Relaxed surfaces of Nb2MgO6 (P3)

Miller indices refer to the conventional cell with roughly a = 5.1 Å, c = 4.5 Å. A slab's termination, or an adsorbate's site, needn't be the most stable one. Unless it was free, the lattice is the bulk crystal's, which may come from another functional.

A (11-20) slab (5 Mg, 10 Nb and 30 O atoms), relaxed in r2SCAN with the first 15 atoms held:
45
Lattice="4.5071 0 0 0 8.8141 0 0 0 26.7426" pbc="T T F"
O 3.36 2.958 11.568
O 3.36 0.068 11.719
O 3.36 5.789 11.685
O 1.163 1.426 12.479
O 1.163 4.452 12.482
O 1.163 7.343 12.557
Nb 4.315 0 13.354
Mg 2.307 2.938 13.354
Nb 2.029 5.876 13.354
O 3.36 7.365 14.113
O 3.36 1.382 14.23
O 3.36 4.475 14.264
O 1.163 0.045 15.026
O 1.163 5.833 15.023
O 1.163 2.936 15.101
O 1.752 4.537 7.185
O 0.818 1.316 7.474
O 0.827 7.32 7.48
Mg 2.023 2.82 8.11
Nb 1.92 6.002 8.228
Nb 0.058 0.061 8.512
O 3.197 7.348 8.886
O 3.16 1.352 9.116
O 3.385 4.487 9.184
O 1.124 5.835 9.933
O 1.117 2.933 9.983
O 1.093 0.007 10.051
Nb 4.33 4.483 10.734
Mg 2.326 7.353 10.814
Nb 2.155 1.619 10.851
Nb 2.061 1.45 15.93
Nb 4.432 4.291 15.875
Mg 2.217 7.317 15.887
O 3.377 2.896 16.699
O 3.305 5.786 16.729
O 3.376 8.799 16.687
O 0.971 4.61 17.459
O 1.34 1.363 17.639
O 1.267 7.352 17.809
Nb 2.36 5.729 18.345
Nb 4.306 8.576 18.288
Mg 2.715 2.569 18.658
O 3.473 7.145 19.188
O 3.842 1.143 19.359
O 2.728 4.343 19.439

A (11-20) slab (5 Mg, 10 Nb and 30 O atoms), relaxed in r2SCAN with the first 15 atoms held:
45
Lattice="4.5071 0 0 0 8.8141 0 0 0 28.2615" pbc="T T F"
O 3.36 2.958 12.328
O 3.36 5.789 12.445
O 3.36 0.068 12.479
O 1.163 1.426 13.238
O 1.163 4.452 13.241
O 1.163 7.343 13.316
Nb 4.315 0 14.113
Mg 2.307 2.938 14.113
Nb 2.029 5.876 14.113
O 3.36 7.365 14.872
O 3.36 1.382 14.989
O 3.36 4.475 15.023
O 1.163 0.045 15.786
O 1.163 5.833 15.783
O 1.163 2.936 15.861
O 0.134 1.255 7.995
O 2.032 4.31 8.007
O 0.947 7.178 8.253
Mg 3.429 2.854 8.689
Nb 2.035 5.808 9.036
Nb 0.036 8.699 9.169
O 3.222 7.302 9.64
O 3.619 4.51 9.886
O 3.201 1.294 9.974
O 1.102 0.004 10.712
O 1.238 5.759 10.723
O 1.073 2.946 10.805
Nb 2.098 1.617 11.543
Nb 4.371 4.439 11.606
Mg 2.324 7.374 11.568
Mg 2.222 7.316 16.645
Nb 2.063 1.447 16.675
Nb 4.432 4.286 16.651
O 3.38 8.801 17.444
O 3.376 2.897 17.464
O 3.308 5.787 17.49
O 0.978 4.608 18.215
O 1.337 1.355 18.392
O 1.269 7.35 18.566
Nb 4.316 8.596 19.04
Nb 2.372 5.746 19.111
Mg 2.69 2.576 19.414
O 3.487 7.154 19.943
O 3.832 1.154 20.112
O 2.718 4.35 20.201

A (01-12) slab (6 Mg, 12 Nb and 36 O atoms), relaxed in r2SCAN with the first 20 atoms held:
54
Lattice="5.0888 0 0 0 9.8996 0 0 0 26.7782" pbc="T T F"
O 4.217 4.413 11.403
O 3.454 9.317 11.362
Mg 0 6.282 11.733
O 1.669 3.184 12.031
O 0.876 8.147 11.961
Nb 0 9.812 12.182
O 4.292 1.839 12.719
O 3.303 6.744 12.678
Nb 0 3.54 12.822
O 1.672 0.489 13.409
O 0.91 5.393 13.369
Mg 2.544 2.358 13.739
O 3.42 4.223 13.967
O 4.214 9.16 14.038
Nb 2.544 5.888 14.189
O 0.759 2.82 14.685
O 1.747 7.815 14.726
Nb 2.544 9.516 14.829
O 3.454 1.469 15.375
O 4.217 6.465 15.416
O 4.735 2.845 7.107
O 0.12 6.685 7.499
Mg 5.001 4.686 7.89
O 1.596 0.962 8.025
O 4.254 9.663 8.401
Nb 0.073 1.77 8.468
Nb 0.055 8.029 8.689
O 3.293 4.76 8.796
O 0.916 3.438 9.285
O 1.809 8.316 9.333
Mg 2.566 0.345 9.65
O 3.45 2.146 9.766
Nb 2.626 3.796 10.144
O 4.231 7.135 10.085
O 0.739 0.642 10.663
O 1.7 5.87 10.667
Nb 2.501 7.481 11.067
Mg 5.077 8.245 15.666
O 1.651 5.323 15.917
O 0.914 0.251 15.964
Nb 0.017 1.958 16.225
O 3.332 8.806 16.657
O 4.276 3.776 16.921
Nb 0.093 5.469 16.981
O 1.67 2.365 17.448
O 0.805 7.56 17.379
O 4.347 1.206 17.968
Nb 2.504 7.833 17.994
O 3.489 6.248 18.195
Mg 2.646 4.201 18.269
O 0.972 5.146 18.539
Nb 2.665 1.31 18.664
O 2.373 9.295 19.216
O 2.863 2.672 19.773

A (10-11) slab (4 Mg, 8 Nb and 24 O atoms), relaxed in r2SCAN with the first 15 atoms held:
36
Lattice="5.0888 0 0 -2.5444 6.3036 0 0 0 26.8803" pbc="T T F"
Mg 0 3.704 11.34
O 0.875 1.828 11.621
Nb 2.544 6.166 11.693
O 1.786 4.47 12.061
Nb 2.544 2.478 12.196
O 3.417 0.863 12.608
O -0.876 3.368 13.188
O -1.747 6.107 13.692
O 1.635 2.449 14.128
Mg 2.544 0.623 14.491
Nb 0 3.085 14.844
O 0.875 5.051 14.772
O 4.33 1.389 15.212
Nb 2.544 5.7 15.347
O 3.417 4.086 15.759
O 0.932 5.899 7.43
O 4.04 2.316 7.771
Mg -0.074 0.607 8.2
O -1.722 4.899 8.341
O 1.713 1.311 8.69
Nb 2.706 2.962 8.741
Nb 0.023 5.552 8.908
O 0.848 3.907 9.384
O 4.155 0.16 10.039
O 3.425 2.852 10.497
O -0.96 5.517 10.934
O 1.697 0.371 16.241
O 0.86 3.047 16.746
O 1.723 5.789 17.24
Nb 2.516 0.165 17.885
Mg 2.636 4.007 17.862
O 3.457 2.045 18.292
O -0.683 4.788 18.341
Nb 0.248 2.649 18.472
O 1.051 0.994 18.869
O 1.37 3.675 19.414

A (10-10) slab (6 Mg, 12 Nb and 36 O atoms), relaxed in r2SCAN with the first 24 atoms held:
54
Lattice="4.5071 0 0 0 10.1776 0 0 0 28.0011" pbc="T T F"
Mg 2.307 0 11.797
O 3.36 1.786 11.817
O 1.163 3.342 11.795
Mg 2.307 5.089 11.797
O 3.36 6.874 11.817
O 1.163 8.43 11.795
O 1.163 0.872 13.311
Nb 4.315 2.544 13.266
O 3.36 4.179 13.334
O 1.163 5.961 13.311
Nb 4.315 7.633 13.266
O 3.36 9.268 13.334
O 3.36 1.669 14.648
O 3.36 6.757 14.648
Nb 2.029 0 14.735
O 1.163 3.42 14.692
Nb 2.029 5.089 14.735
O 1.163 8.508 14.692
O 1.163 0.797 16.202
Mg 2.307 2.544 16.204
O 3.36 4.33 16.224
O 1.163 5.886 16.202
Mg 2.307 7.633 16.204
O 3.36 9.419 16.224
O 0.45 0.709 7.416
O 3.899 4.453 7.41
Mg 4.38 2.571 7.624
O 1.114 3.424 8.939
O 0.999 8.523 8.916
Nb 4.275 5.207 9.022
O 3.348 6.789 8.96
Nb 0.076 0.033 9.061
O 3.314 1.67 9.06
O 1.212 5.953 10.202
O 3.219 9.307 10.181
Nb 2.109 2.619 10.281
O 3.318 4.231 10.307
Nb 2.063 7.703 10.26
O 1.141 0.871 10.357
O 1.148 3.364 17.736
Nb 4.427 4.974 17.701
O 3.341 6.744 17.74
Nb 4.392 10.056 17.699
O 3.335 1.598 17.841
O 1.134 8.533 17.796
O 3.412 4.198 19.038
O 1.054 5.962 18.995
O 0.985 0.848 19.137
Nb 2.006 2.363 19.098
Nb 2.364 7.582 19.093
O 3.393 9.217 19.094
Mg 2.175 5.022 20.401
O 1.743 3.159 20.714
O 2.735 6.868 20.717
